Relaxed surfaces of SnSi2O6 (C2/c)

Miller indices refer to the conventional cell with roughly a = 12.1 Å, b = 8.4 Å, c = 10.2 Å, beta = 118.7°. A slab's termination, or an adsorbate's site, needn't be the most stable one. Unless it was free, the lattice is the bulk crystal's, which may come from another functional.

A (111) slab (72 O, 24 Si and 12 Sn atoms), relaxed in r2SCAN with the first 36 atoms held:
108
Lattice="7.3505 0 0 1.1971 13.0816 0 0 0 27.676" pbc="T T F"
O 6.562 4.787 11.832
Si 4.048 1.951 11.941
O 5.696 1.727 11.951
O 3.384 0.485 12.117
O 5.992 8.059 12.336
O 2.895 11.55 12.257
O 0.808 0.985 12.42
Sn 2.38 9.676 12.431
O 1.584 7.709 12.587
Si 2.494 6.304 12.662
Si 3.233 12.99 12.795
O 1.462 5.172 13.183
O 3.787 2.841 13.269
Si 7.259 4.727 13.292
O 7.919 9.946 13.483
O 3.734 6.493 13.612
O 7.373 12.589 13.708
Sn 6.649 1.405 13.838
Sn 7.248 7.946 13.838
O 7.123 3.304 13.968
O 3.412 9.399 14.063
O 6.576 5.946 14.193
Si 7.237 11.166 14.384
O 3.358 13.052 14.406
O 5.683 10.721 14.493
Si 3.912 2.902 14.881
Si 4.652 9.589 15.014
O 5.561 8.183 15.089
Sn 4.765 6.216 15.245
O 5.14 1.826 15.256
O 1.153 7.833 15.34
O 4.251 4.342 15.419
O 2.565 2.326 15.559
Si 1.9 0.859 15.735
O 0.253 1.083 15.725
O 7.934 11.105 15.844
O 6.364 4.067 6.993
O 4.867 6.699 7.304
O 2.235 9.198 7.333
O 1.001 1.138 7.437
O 7.087 7.888 7.388
O 3.844 3.043 7.782
Sn 7.2 2.631 7.912
Sn 4.587 4.876 7.898
O 4.871 9.329 8.039
Si 5.605 7.892 8.085
Si 0.918 8.707 8.076
O 2.963 11.689 8.302
O 3.451 0.588 8.436
Si 1.888 0.181 8.487
O 2.78 5.47 8.489
O 7.549 10.094 8.596
O 5.774 1.557 8.924
Si 4.151 1.951 8.907
Sn 3.224 9.86 8.954
O 1.663 7.815 9.306
O 5.408 4.583 9.632
Si 2.014 6.239 9.642
O 0.531 5.613 9.739
O 5.779 7.662 9.72
O 7.55 3.057 9.94
O 1.42 0.624 9.955
Si 7.538 10.738 10.074
Si 6.843 4.549 10.284
O 7.419 12.31 10.288
O 3.739 2.435 10.435
Sn 7.005 0.984 10.602
O 1.633 10.128 10.582
O 6.274 10.111 10.84
O 3.9 9.119 10.904
Si 5.515 8.687 10.961
O 2.809 6.09 11.076
O 4.336 9.803 16.6
Si 1.631 7.205 16.715
O 0.872 5.782 16.836
O 3.245 6.773 16.772
Sn 6.294 1.827 17.074
O 5.512 5.764 17.094
O 2.21 0.375 17.241
O 7.077 3.582 17.388
Si 7.653 11.344 17.392
Si 6.958 5.154 17.601
O 4.528 2.187 17.721
O 6.946 12.835 17.736
O 6.614 10.28 17.937
O 1.366 8.231 17.956
Si 5.131 9.653 18.034
O 1.737 11.31 18.044
O 5.482 8.077 18.37
Sn 3.921 6.032 18.722
Si 1.797 0.859 18.769
O 0.174 1.254 18.752
O 6.947 5.798 19.08
O 2.497 2.223 19.24
Si 4.06 2.629 19.189
O 4.365 10.422 19.187
O 4.182 4.203 19.374
O 2.274 6.563 19.637
Si 6.227 7.185 19.6
Si 1.54 8 19.591
Sn 6.099 0.18 19.764
Sn 2.559 11.017 19.778
O 3.302 12.849 19.894
O 4.947 1.672 20.239
O 4.91 6.694 20.343
O 7.409 8.004 20.288
O 2.278 9.193 20.372
O 8.131 11.826 20.683

A (11-2) slab (72 O, 24 Si and 12 Sn atoms), relaxed in r2SCAN with the first 45 atoms held:
108
Lattice="7.3505 0 0 0.9734 14.2661 0 0 0 28.164" pbc="T T F"
O 6.673 0.973 11.442
O 7.123 3.963 11.632
O 3.529 7.337 11.575
Sn 2.273 8.8 11.931
O 3.96 10.073 11.901
O 0.586 7.527 11.961
O 4.773 13.637 12.23
O 1.017 10.263 12.287
O 4.251 2.361 12.42
O 8.109 12.873 12.573
Si 7.011 0.207 12.775
Si 7.259 4.397 13.146
Si 7.848 11.417 13.234
O 5.787 8.341 13.328
O 6.562 5.828 13.443
Si 7.027 7.372 13.36
O 1.008 0.782 13.454
O 6.201 11.39 13.457
O 1.462 4.433 13.602
O 5.783 0.402 13.898
Sn 4.755 9.907 13.867
O 2.945 8.824 13.962
Sn 5.247 13.2 14.082
O 6.576 3.31 14.202
Sn 4.765 2.228 14.297
O 3.738 11.732 14.266
O 0.708 7.702 14.562
O 3.32 0.744 14.707
O 2.959 6.306 14.721
O 1.162 11.352 14.71
O 3.734 3.793 14.836
Si 2.494 4.762 14.804
Si 1.673 0.717 14.93
Si 2.262 7.737 15.018
Si 2.51 11.927 15.389
O 2.385 13.527 15.591
O 5.27 9.773 15.744
O 1.153 1.871 15.877
O 5.721 12.763 15.934
Sn 7.248 3.334 16.233
O 1.584 4.607 16.203
O 5.561 2.061 16.263
O 2.398 8.171 16.532
O 5.992 4.797 16.589
O 2.848 11.162 16.722
O 2.066 5.807 6.807
O 1.171 9.693 7.744
O 2.107 3.507 8.236
Si 1.799 5.15 8.218
O 1.652 0.711 8.44
O 2.219 11.996 8.492
O 7.576 5.341 8.691
Si 2.241 10.374 8.768
O 7.79 13.762 9.028
Si 1.561 2.224 9.06
Sn 7.434 8.521 9.125
O 3.807 10.016 9.079
Si 2.03 13.531 9.068
O 7.255 2.506 9.174
O 2.642 5.965 9.375
O 4.121 0.22 9.728
Sn 5.859 1.062 9.717
O 4.854 2.942 9.943
Sn 6.385 4.373 9.878
O 5.214 5.936 10.069
O 1.668 9.452 10.072
O 6.098 9.501 10.226
O 5.05 11.916 10.318
Si 4.746 10.341 10.383
O 2.308 2.341 10.516
O 2.829 13.428 10.485
Si 3.682 6.034 10.625
Si 4.445 13.367 10.706
Si 3.635 3.058 11.128
O 3.425 4.627 11.437
O 5.827 7.41 16.979
Si 5.65 9.026 17.084
Si 5.879 13.3 17.4
Si 5.614 5.936 17.618
O 4.194 0.453 17.773
Si 4.781 1.96 17.751
O 6.957 9.646 17.836
O 7.43 13.358 17.844
O 3.59 3.016 17.942
O 3.949 5.938 17.973
Sn 2.336 4.44 18.11
O 0.687 3.267 18.153
O 4.404 9.157 18.233
Sn 2.939 7.733 18.298
O 5.143 12.172 18.376
Sn 3.29 11.095 18.651
O 5.863 2.261 18.898
O 1.628 6.202 18.893
O 6.364 5.709 19.022
O 1.98 9.375 19.079
Si 8.255 13.556 19.244
O 0.556 0.771 19.332
Si 7.667 9.377 19.278
O 2.055 12.454 19.311
Si 7.419 2.33 19.454
O 7.305 7.93 19.821
Si 7.547 6.327 19.969
O 7.283 10.497 20.338
Sn 5.894 11.85 20.253
O 7.095 13.364 20.43
O 4.186 10.994 20.492
O 0.579 3.083 20.712
O 0.531 5.772 21.359

A (10-1) slab (72 O, 24 Si and 12 Sn atoms), relaxed in r2SCAN with the first 40 atoms held:
108
Lattice="8.5519 0 0 0 11.4601 0 0 0 28.0897" pbc="T T F"
Sn 2.138 0.007 11.743
Sn 0.427 2.872 11.743
Sn 2.138 5.737 11.743
Sn 3.849 8.602 11.743
O 1.985 3.896 12.769
O 2.291 9.626 12.769
O 3.625 0.613 12.869
O 0.741 1.137 12.905
O 7.649 3.742 12.876
O 0.651 6.343 12.869
O 3.535 6.867 12.905
O 5.178 9.472 12.876
O 5.299 2.59 13.366
O 5.535 5.226 13.379
O 7.529 8.32 13.366
O 7.293 10.956 13.379
Si 6.293 3.83 13.669
Si 6.535 9.56 13.669
Si 4.188 1.585 13.981
Si 0.088 7.315 13.981
Si 8.464 0.344 14.108
Si 4.364 6.074 14.108
Si 2.259 3.829 14.42
Si 2.017 9.559 14.42
O 3.017 2.434 14.711
O 3.253 5.069 14.724
O 1.259 8.164 14.711
O 1.023 10.799 14.724
O 5.017 0.793 15.185
O 7.901 1.317 15.22
O 0.902 3.918 15.213
O 7.811 6.523 15.185
O 4.927 7.047 15.22
O 3.374 9.648 15.213
O 6.567 3.764 15.321
O 6.261 9.494 15.321
Sn 6.414 1.922 16.346
Sn 8.125 4.787 16.346
Sn 6.414 7.652 16.346
Sn 4.703 10.517 16.346
O 1.417 1.965 7.816
O 2.859 7.695 7.816
O 6.217 1.903 8.241
O 6.61 7.633 8.241
Sn 8.151 1.875 8.36
Sn 4.677 7.605 8.36
O 8.014 4.007 8.506
O 4.813 9.737 8.506
O 4.749 5.561 8.55
O 8.079 11.291 8.55
O 3.39 0.6 8.715
O 0.886 6.33 8.715
O 3.322 3.337 8.812
O 0.954 9.067 8.812
Si 2.549 1.951 8.967
Si 1.727 7.681 8.967
Si 8.444 5.239 9.402
Si 4.384 10.969 9.402
Si 4.317 4.396 9.563
Si 8.511 10.126 9.563
Si 6.03 1.946 9.87
Si 6.798 7.676 9.87
O 5.399 0.502 10.261
O 5.395 3.357 10.275
O 7.429 6.232 10.261
O 7.432 9.087 10.275
O 7.627 2 10.436
O 5.201 7.73 10.436
O 1.915 1.807 10.541
O 2.361 7.537 10.541
O 0.806 4.571 10.63
O 3.47 10.302 10.63
O 3.675 5.036 10.874
O 0.601 10.766 10.874
O 6.136 0.035 17.366
O 4.808 2.498 17.409
O 6.692 5.765 17.366
O 8.02 8.228 17.409
O 3.767 4.956 17.484
O 0.509 10.686 17.484
O 7.608 3.124 17.61
O 1.15 5.36 17.589
O 5.22 8.854 17.61
O 3.126 11.09 17.589
O 1.012 1.698 17.778
O 3.264 7.428 17.778
Si 1.639 0.244 18.029
Si 2.637 5.974 18.029
Si 4.227 3.653 18.393
Si 0.049 9.384 18.393
Si 8.33 2.152 18.764
Si 4.498 7.882 18.764
Si 6.47 5.493 19.027
Si 6.358 11.223 19.027
O 7.254 1.096 19.293
O 2.902 3.329 19.269
O 5.514 4.215 19.275
O 5.574 6.826 19.293
O 1.374 9.059 19.269
O 7.314 9.945 19.275
O 1.862 0.27 19.672
Sn 1.188 4.507 19.664
O 7.895 5.427 19.742
O 2.414 6 19.672
Sn 3.088 10.237 19.664
O 4.933 11.157 19.742
O 0.257 2.89 20.099
O 4.019 8.62 20.099

A (11-1) slab (48 O, 16 Si and 8 Sn atoms), relaxed in r2SCAN with the first 35 atoms held:
72
Lattice="7.3505 0 0 -1.4022 9.7955 0 0 0 28.8248" pbc="T T F"
O 1.584 7.905 11.566
O 5.992 8.245 11.829
O 3.32 3.777 11.919
Si 1.673 3.851 12.131
Sn 4.274 1.877 12.152
Sn -0.103 6.775 12.152
Si 5.473 9.698 12.174
O 3.825 9.772 12.385
O 1.153 5.304 12.475
O 5.561 5.644 12.738
O 2.765 0.639 12.962
O 1.411 2.833 13.364
Sn 2.38 8.619 13.406
O 0.189 0.492 13.528
O 3.412 6.975 13.609
Si 1.536 1.307 13.885
O 4.748 2.297 14.008
O 0.569 7.688 13.966
Si 4.652 6.119 14.063
O 4.186 4.769 14.816
O 5.683 6.943 14.998
Si 4.884 3.352 15.177
O 2.895 9.323 15.151
O 1.875 1.205 15.419
Si -0.114 7.176 15.393
O 6.437 3.585 15.572
O 0.584 5.759 15.754
Si 0.118 4.409 16.507
O 4.201 2.84 16.604
O 0.022 8.231 16.562
Si 3.233 9.221 16.685
O 5.983 0.24 17.042
O 1.358 3.553 16.961
Sn 2.39 1.909 17.164
O 3.358 7.695 17.206
Sn 6.029 2.014 6.978
O 7.259 0.258 7.084
O 4.449 1.012 7.802
O -0.724 5.256 7.817
Si -0.601 9.322 8.101
O -0.948 7.848 8.532
O 2.128 0.118 8.689
O 6.83 2.44 8.793
Si -0.312 6.335 8.84
Si 3.725 0.42 9.072
O 1.24 6.681 9.251
O 2.939 8.743 9.48
Si 2.366 7.4 10.155
O 3.693 1.408 10.343
Si -0.313 2.452 10.332
O 6.461 5.923 10.385
O 3.542 6.325 10.406
O 0.998 3.282 10.779
O 7.116 0.942 10.942
Sn 4.77 4.975 11.016
O 5.713 3.15 11.155
O 3.399 0.077 17.605
O 6.417 4.886 17.714
O 0.949 0.72 18.217
Sn 4.846 3.763 18.323
O 3.573 5.276 18.293
Si 6.646 0.894 18.395
Sn 0.54 8.607 18.408
Si 3.211 6.81 18.579
O 6.257 2.409 18.677
O 3.289 2.586 18.918
O 1.699 7.143 19.032
O 6.143 0.02 19.652
O 4.243 7.274 19.744
O -0.628 8.137 19.886
Si 5.204 8.424 20.352
O 5.071 8.451 21.951
